Relaxed point defects in ZnAsLi (F-43m)

Each is one defect in a periodic cell, named by the atoms that it adds and removes. Nearby atoms may have rearranged, and its site needn't be the most stable one. Unless it was free, the lattice is the bulk crystal's, which may come from another functional.

One interstitial Li atom (As36Li37Zn36, charge +1), relaxed in r2SCAN:
109
Lattice="0 -5.9059 11.8118 11.8118 0 5.9059 -5.9059 11.8118 0" pbc="T T T"
Li -2.954 5.902 0.008
As 1.475 1.477 1.484
As -1.473 4.429 1.477
Li -0.001 -0.003 2.947
Zn 0.021 2.973 2.949
Li 2.962 2.952 2.947
Li 0 5.915 2.947
Li -2.942 8.846 2.945
Zn 2.961 0.007 2.95
Zn -2.941 5.915 2.951
Zn 0.007 8.861 2.958
Li 0 11.808 2.953
As 1.492 -1.495 4.412
As 4.429 1.476 4.429
As 1.501 4.455 4.405
As -1.476 7.379 4.433
As 4.431 7.388 4.425
As 1.474 10.336 4.427
As -1.477 1.478 4.459
Zn 0.061 -0.056 5.848
Li 0.079 3.027 5.829
Li 2.961 -0.003 5.903
Zn 5.913 -0.002 5.906
Li 8.854 -0.002 5.9
Zn 11.797 0.017 5.922
Li 5.898 2.94 5.916
Zn 8.871 2.947 5.915
Zn 2.963 2.969 5.892
Li -2.954 5.911 5.907
Zn 0.018 5.916 5.893
Li 2.961 5.915 5.903
Zn 5.902 5.915 5.907
Zn -2.942 8.853 5.916
Li 0 8.861 5.901
Zn 2.95 8.868 5.901
Li 5.895 8.858 5.913
As 4.425 -1.477 7.379
Li -1.474 1.478 7.382
As 1.447 1.475 7.381
As 7.386 1.474 7.383
As -1.479 4.395 7.382
As 4.425 4.427 7.379
As -4.431 7.38 7.385
As 1.473 7.378 7.375
As 7.381 7.384 7.378
As 4.422 10.339 7.384
Li 5.9 -0.003 8.847
Li 5.895 5.913 8.847
Zn -0.012 8.844 8.842
Li 2.951 8.848 8.846
Zn 0.016 -2.96 8.877
Li 2.959 -2.963 8.858
Li 0.077 -0.077 8.934
Zn 2.966 -0.016 8.874
Zn 8.848 -0.013 8.851
Zn 5.905 2.946 8.854
Li -3.033 3.025 8.934
Zn 0.064 3.012 8.917
Li 2.961 2.95 8.859
Li 8.858 2.952 8.851
Zn -2.968 5.912 8.88
Li 0.001 5.907 8.857
Zn 2.957 5.915 8.852
Zn 5.901 8.861 8.853
As 7.358 -1.503 10.307
As -1.477 1.475 10.303
As 4.43 1.471 10.333
As 7.364 4.446 10.318
As -1.479 7.372 10.333
As 4.428 7.386 10.334
As 1.499 -1.501 10.358
As 1.495 4.444 10.352
As -4.456 4.452 10.359
Li 8.781 -0.078 11.733
Li -0.001 -2.962 11.818
Zn 2.969 -2.963 11.826
Li 5.9 -2.965 11.809
Zn 8.846 -2.956 11.799
Zn 0.02 -0.013 11.823
Li 2.959 -0.002 11.818
Zn 5.903 -0.018 11.795
Zn 2.964 2.946 11.821
Zn -2.963 2.97 11.819
Li 0 2.952 11.818
Li 5.898 2.951 11.81
Zn 8.803 3.013 11.754
Li -2.956 5.908 11.821
Zn -0.004 5.912 11.818
Li 2.963 5.913 11.823
Zn 5.903 5.913 11.823
Li 5.906 8.85 11.811
As 7.383 -4.429 13.288
As 4.437 -1.476 13.285
As 10.334 -1.444 13.288
As 1.474 1.478 13.283
As 7.41 1.475 13.285
As -1.477 4.426 13.286
As 4.431 4.425 13.289
Zn 5.905 -2.955 14.76
Li 8.856 -2.961 14.764
Zn 8.802 -0.053 14.827
Zn 2.972 0.02 14.751
Li 5.9 -0.001 14.765
Li 2.948 2.955 14.764
Zn 5.9 2.969 14.78
Zn 2.955 5.905 14.771
Li 5.895 5.91 14.764
As 10.332 -4.425 16.239
As 7.366 -1.494 16.258

Zn in place of one Li atom (As36Li35Zn37, charge +1), relaxed in r2SCAN:
108
Lattice="0 -5.9059 11.8118 11.8118 0 5.9059 -5.9059 11.8118 0" pbc="T T T"
Li -2.954 5.911 0
As 1.49 1.49 1.49
As -1.485 4.431 1.473
Li -0.006 5.906 2.948
Li -2.955 8.843 2.949
Zn 2.958 -0.055 2.956
Li -0.004 -0.007 2.958
Zn -0.06 2.956 2.957
Zn 2.954 2.954 2.954
Zn -2.957 5.902 2.958
Zn 0.003 8.861 2.96
As 1.474 -1.486 4.43
As -1.488 1.47 4.43
As 4.417 1.489 4.419
As 1.481 4.415 4.42
As -1.478 7.378 4.427
As 4.43 7.387 4.435
As 1.475 10.339 4.43
Zn 0.003 -0.002 5.908
Li 2.945 -0.006 5.908
Zn 5.951 -0.037 5.95
Li 8.859 0.002 5.906
Li -0.009 2.944 5.911
Li 5.907 2.958 5.911
Zn 8.863 2.952 5.909
Li -2.966 5.901 5.904
Li 2.954 5.905 5.912
Zn 5.908 5.906 5.913
Zn -2.949 8.856 5.909
Li -0.002 8.857 5.904
Zn 2.954 8.864 5.909
Li 5.909 8.852 5.909
Zn 2.953 2.953 5.969
Zn -0.041 5.953 5.951
As 4.427 -1.475 7.378
As 1.47 1.471 7.389
As 7.378 1.477 7.383
As -1.48 4.426 7.379
As 4.428 4.431 7.392
As -4.428 7.382 7.379
As 1.475 7.384 7.382
As 7.379 7.378 7.382
As 4.429 10.338 7.384
Li 2.95 -2.954 8.845
Zn 0.01 -2.952 8.854
Zn 5.909 -2.946 8.857
Li -0.008 -0.002 8.86
Zn 2.96 0.002 8.863
Li 5.901 -0.001 8.86
Zn 8.857 0.001 8.859
Li -2.953 2.948 8.861
Zn 0.002 2.957 8.866
Li 2.947 2.951 8.874
Zn 5.908 2.955 8.868
Li 8.843 2.954 8.859
Zn -2.952 5.914 8.854
Li 0.003 5.899 8.865
Zn 2.953 5.908 8.868
Li 5.905 5.907 8.864
Li 2.955 8.852 8.861
Zn 5.908 8.855 8.86
As 1.474 -1.473 10.329
As 7.38 -1.479 10.333
As -1.478 1.476 10.335
As 4.426 1.477 10.34
As -4.427 4.433 10.335
As 1.474 4.431 10.34
As 7.376 4.427 10.336
As -1.473 7.38 10.325
As 4.426 7.383 10.334
Li 5.911 -2.959 11.807
Li -0.003 -2.948 11.808
Zn 2.957 -2.949 11.753
Zn 8.868 -2.949 11.814
Zn 0.001 0.005 11.814
Li 2.946 0.004 11.809
Li 8.863 -0.006 11.818
Zn 5.952 0.051 11.772
Zn -2.953 2.951 11.815
Li -0.002 2.951 11.806
Zn 2.957 2.962 11.822
Li 5.902 2.964 11.816
Zn 8.855 2.959 11.808
Li -2.948 5.901 11.806
Zn 0.006 5.909 11.815
Li 2.957 5.903 11.809
Zn 5.907 5.911 11.813
Li 5.902 8.852 11.812
As 7.39 -4.431 13.286
As 4.42 -1.487 13.295
As 10.338 -1.477 13.286
As 1.472 1.482 13.288
As 7.38 1.479 13.29
As -1.473 4.423 13.285
As 4.429 4.433 13.292
Li 8.872 -2.95 14.764
Zn 5.968 -2.949 14.768
Li 5.91 0.004 14.77
Zn 8.866 0.003 14.765
Zn 2.954 0.058 14.766
Li 2.953 2.964 14.764
Zn 5.902 2.961 14.765
Li 0.004 5.903 14.76
Zn 2.961 5.907 14.768
Li 5.908 5.908 14.753
As 10.339 -4.426 16.242
As 7.388 -1.473 16.245
Zn 5.867 5.869 17.674

Li in place of one Zn atom (As36Li37Zn35, charge -1), relaxed in r2SCAN:
108
Lattice="0 -5.9059 11.8118 11.8118 0 5.9059 -5.9059 11.8118 0" pbc="T T T"
Li 0.001 0.002 0.001
Li -2.953 5.906 -0.001
As 1.507 1.506 1.506
As -1.47 4.425 1.47
Li 0.001 -0.002 2.899
Zn 2.95 0.037 2.95
Zn 0.038 2.951 2.946
Zn -2.948 5.908 2.943
Li -2.962 8.865 2.944
Li 5.902 -0.002 2.953
Li 2.958 2.959 2.958
Li 0 5.901 2.952
Zn 2.964 5.919 2.965
Zn 0.002 8.873 2.957
As 1.471 -1.473 4.423
As -1.471 1.473 4.415
As 4.442 1.483 4.443
As 1.485 4.443 4.439
As -1.479 7.383 4.428
As 4.431 7.395 4.437
As 1.478 10.341 4.436
Zn -0.003 0.005 5.893
Li 2.955 -0.005 5.899
Zn 5.92 0.006 5.912
Li 8.912 -0.001 5.905
Zn -2.942 2.945 5.898
Li 0.005 2.947 5.893
Zn 2.962 2.959 5.909
Li 5.917 2.957 5.911
Zn 8.869 2.955 5.874
Li -2.954 5.903 5.908
Zn 0.006 5.903 5.911
Li 2.955 5.916 5.912
Zn 5.905 5.922 5.903
Zn -2.962 8.859 5.908
Li 0.002 8.856 5.906
Zn 2.958 8.868 5.942
Li 5.905 8.908 5.907
As 4.427 -1.481 7.383
As 1.48 1.473 7.378
As 7.391 1.473 7.38
As -1.469 4.418 7.368
As 4.431 4.431 7.387
As -4.437 7.374 7.385
As 1.462 7.372 7.39
As 7.378 7.386 7.378
As 4.401 10.306 7.409
Li 8.87 2.946 8.849
Zn -0.032 -2.959 8.861
Li 2.942 -2.968 8.863
Li 0.004 -0.014 8.853
Zn 2.954 -0.007 8.866
Li 5.91 -0.004 8.857
Zn 8.867 -0.032 8.854
Li -2.95 2.945 8.852
Zn 0.003 2.949 8.856
Li 2.953 2.95 8.86
Zn 5.919 2.949 8.859
Zn -2.96 5.871 8.865
Li -0.013 5.898 8.861
Zn 2.951 5.906 8.866
Li 5.907 5.909 8.861
Zn -0.008 8.85 8.869
Li 2.946 8.852 8.864
Zn 5.875 8.866 8.855
As 1.474 -1.487 10.336
As 7.366 -1.485 10.34
As -1.465 1.462 10.328
As 4.429 1.474 10.336
As -4.405 4.398 10.308
As 1.471 4.424 10.337
As 7.385 4.427 10.333
As -1.492 7.372 10.337
As 4.422 7.368 10.347
Li 0 -3.008 11.811
Zn 2.948 -2.957 11.847
Li 5.886 -2.956 11.811
Zn 8.853 -2.952 11.812
Zn 0.008 -0.01 11.809
Li 2.95 -0.007 11.813
Zn 5.912 -0.005 11.818
Li 8.857 -0.001 11.794
Li -0.007 2.948 11.814
Zn -2.956 2.96 11.779
Zn 2.96 2.957 11.823
Li 5.905 2.952 11.816
Li -3.01 5.901 11.811
Zn -0.013 5.912 11.809
Li 2.946 5.898 11.823
Zn 5.905 5.902 11.825
Li 5.904 8.855 11.809
As 7.364 -4.427 13.278
As 4.434 -1.461 13.295
As 10.33 -1.468 13.27
As 1.476 1.477 13.291
As 7.386 1.469 13.273
As -1.484 4.433 13.283
As 4.43 4.43 13.298
Zn 5.907 -2.943 14.767
Li 8.85 -2.948 14.757
Li 5.904 0.016 14.765
Zn 8.861 0.003 14.758
Li 2.957 2.96 14.777
Zn 5.94 2.96 14.772
Zn 2.956 5.942 14.774
Li 5.904 5.903 14.817
As 10.304 -4.4 16.211
As 7.372 -1.46 16.237
